Relaxed point defects in HfGe (Pnma)

Each is one defect in a periodic cell, named by the atoms that it adds and removes. Nearby atoms may have rearranged, and its site needn't be the most stable one. Unless it was free, the lattice is the bulk crystal's, which may come from another functional.

U in place of one Hf atom (Ge24Hf23U, net moment 2.7 μB), relaxed in r2SCAN:
48
Lattice="6.9618 -3.9141 -5.3295 6.9618 -3.9141 5.3295 6.9618 -15.6564 0" pbc="T T T"
Hf 8.198 -6.87 -4.603
Ge 10.09 -12.717 -4.5
Ge 13.551 -16.575 -3.475
Ge 6.596 -4.936 -3.463
Hf 11.675 -14.637 -3.383
Hf 11.676 -10.767 -3.381
Hf 4.726 -2.93 -3.374
Hf 9.211 -12.711 -1.952
Hf 16.163 -20.568 -1.928
Hf 9.207 -8.812 -1.941
Ge 14.251 -18.597 -1.802
Ge 14.26 -14.667 -1.832
Ge 7.297 -10.764 -1.834
Ge 7.296 -6.865 -1.823
Ge 17.736 -18.594 -0.848
Ge 10.797 -14.669 -0.846
Ge 10.788 -10.761 -0.827
Ge 10.787 -6.856 -0.841
Ge 3.827 -2.943 -0.826
Hf 12.687 -16.632 -0.715
Hf 12.7 -12.71 -0.712
Hf 5.717 -8.815 -0.711
Hf 12.688 -8.818 -0.712
Hf 5.716 -4.904 -0.703
Hf 15.156 -18.594 0.704
U 8.168 -14.678 0.653
Hf 15.154 -14.673 0.718
Hf 8.205 -10.734 0.719
Hf 8.218 -6.85 0.716
Ge 17.079 -20.536 0.842
Ge 10.138 -12.669 0.843
Ge 10.126 -8.796 0.841
Ge 3.138 -4.907 0.838
Ge 10.141 -16.688 0.855
Ge 13.575 -16.634 1.814
Ge 13.583 -12.725 1.842
Ge 6.629 -8.786 1.834
Ge 6.631 -4.913 1.816
Hf 11.689 -14.672 1.935
Hf 4.726 -2.969 1.936
Hf 11.679 -10.765 1.97
Hf 16.179 -20.556 3.385
Ge 14.227 -18.594 3.378
Hf 9.198 -12.71 3.392
Hf 9.21 -8.808 3.386
Ge 7.308 -6.852 3.496
Ge 10.776 -10.772 4.508
Hf 12.677 -16.631 4.609
